Relaxed crystal structures

Li2Ti2Te3 (P63/mmc), relaxed in r2SCAN:
{"group": "P6_3/mmc", "cell": {"a": 4.295, "c": 20.59}, "sites": [["Li", "4f", "1/3", "2/3", 0.0437], ["Ti", "4e", 0, 0, 0.175], ["Te", "2c", "1/3", "2/3", 0.25], ["Te", "4f", "1/3", "2/3", 0.5945]]}

Li3Ti3SbTe4 (R3m), relaxed in r2SCAN:
{"group": "R3m", "cell": {"a": 4.197, "c": 50.79}, "sites": [["Li", "3a", 0, 0, 0.4784], ["Li", "3a", 0, 0, 0.1798], ["Li", "3a", 0, 0, 0.6323], ["Ti", "3a", 0, 0, 0.699], ["Ti", "3a", 0, 0, 0.7566], ["Ti", "3a", 0, 0, 0.9013], ["Sb", "3a", 0, 0, 0.3946], ["Te", "3a", 0, 0, 0.0017], ["Te", "3a", 0, 0, 0.1234], ["Te", "3a", 0, 0, 0.5343], ["Te", "3a", 0, 0, 0.2648]]}

Li2Ti3Sb2Te2 (P-3m1), relaxed in r2SCAN:
{"group": "P-3m1", "cell": {"a": 4.214, "c": 13.271}, "sites": [["Li", "2d", "1/3", "2/3", 0.4333], ["Ti", "1a", 0, 0, 0], ["Ti", "2c", 0, 0, 0.2253], ["Sb", "2d", "1/3", "2/3", 0.111], ["Te", "2d", "1/3", "2/3", 0.6482]]}

Li2Ti3Bi2Te2 (P-3m1), relaxed in r2SCAN:
{"group": "P-3m1", "cell": {"a": 4.299, "c": 13.292}, "sites": [["Li", "2d", "1/3", "2/3", 0.4318], ["Ti", "1a", 0, 0, 0], ["Ti", "2c", 0, 0, 0.2305], ["Bi", "2d", "1/3", "2/3", 0.1132], ["Te", "2d", "1/3", "2/3", 0.6461]]}

Li4Ti5Sb2Te5 (R-3m), relaxed in r2SCAN:
{"group": "R-3m", "cell": {"a": 4.257, "c": 69.957}, "sites": [["Li", "6c", 0, 0, 0.4594], ["Li", "6c", 0, 0, 0.1817], ["Ti", "3a", 0, 0, 0], ["Ti", "6c", 0, 0, 0.0453], ["Ti", "6c", 0, 0, 0.0867], ["Sb", "6c", 0, 0, 0.3993], ["Te", "6c", 0, 0, 0.3109], ["Te", "6c", 0, 0, 0.2224], ["Te", "3b", 0, 0, 0.5]]}

Li2CaTi3Sb2Te3 (R3m), relaxed in r2SCAN:
{"group": "R3m", "cell": {"a": 4.268, "c": 50.862}, "sites": [["Li", "3a", 0, 0, 0.9441], ["Li", "3a", 0, 0, 0.646], ["Ca", "3a", 0, 0, 0.2192], ["Ti", "3a", 0, 0, 0.3662], ["Ti", "3a", 0, 0, 0.4243], ["Ti", "3a", 0, 0, 0.4824], ["Sb", "3a", 0, 0, 0.729], ["Sb", "3a", 0, 0, 0.1195], ["Te", "3a", 0, 0, 0.0002], ["Te", "3a", 0, 0, 0.8477], ["Te", "3a", 0, 0, 0.5904]]}

Li2MgTi3Sb2Te3 (P63mc), relaxed in r2SCAN:
{"group": "P6_3mc", "cell": {"a": 4.218, "c": 33.266}, "sites": [["Li", "2b", "1/3", "2/3", 0.9142], ["Li", "2b", "1/3", "2/3", 0.4668], ["Mg", "2a", 0, 0, 0.3308], ["Ti", "2a", 0, 0, 0.0498], ["Ti", "2a", 0, 0, 0.1397], ["Ti", "2a", 0, 0, 0.2294], ["Sb", "2b", "1/3", "2/3", 0.5953], ["Sb", "2b", "1/3", "2/3", 0.1838], ["Te", "2b", "1/3", "2/3", -0.0009], ["Te", "2b", "1/3", "2/3", 0.7789], ["Te", "2b", "1/3", "2/3", 0.3807]]}

KTi2BiTe (I4mm), relaxed in r2SCAN:
{"group": "I4mm", "cell": {"a": 4.337, "c": 15.986}, "sites": [["K", "2a", 0, 0, 0.01], ["Ti", "4b", 0, 0.5, 0.2628], ["Bi", "2a", 0, 0, 0.3816], ["Te", "2a", 0, 0, 0.6469]]}

Li2MgTi3Sb2Te3 (P63mc), relaxed in r2SCAN:
{"group": "P6_3mc", "cell": {"a": 4.3, "c": 34.159}, "sites": [["Li", "2b", "1/3", "2/3", 0.2991], ["Li", "2b", "1/3", "2/3", 0.468], ["Mg", "2b", "1/3", "2/3", 0.912], ["Ti", "2a", 0, 0, 0.0458], ["Ti", "2a", 0, 0, 0.1318], ["Ti", "2a", 0, 0, 0.2176], ["Sb", "2b", "1/3", "2/3", 0.5888], ["Sb", "2b", "1/3", "2/3", 0.1733], ["Te", "2b", "1/3", "2/3", -0.0039], ["Te", "2b", "1/3", "2/3", 0.7643], ["Te", "2b", "1/3", "2/3", 0.3824]]}

Li2MgTi3Sb2Te3 (R3m), relaxed in r2SCAN:
{"group": "R3m", "cell": {"a": 4.209, "c": 50.249}, "sites": [["Li", "3a", 0, 0, 0.9432], ["Li", "3a", 0, 0, 0.6446], ["Mg", "3a", 0, 0, 0.221], ["Ti", "3a", 0, 0, 0.3664], ["Ti", "3a", 0, 0, 0.426], ["Ti", "3a", 0, 0, 0.4854], ["Sb", "3a", 0, 0, 0.73], ["Sb", "3a", 0, 0, 0.1221], ["Te", "3a", 0, 0, -0.0004], ["Te", "3a", 0, 0, 0.853], ["Te", "3a", 0, 0, 0.5877]]}
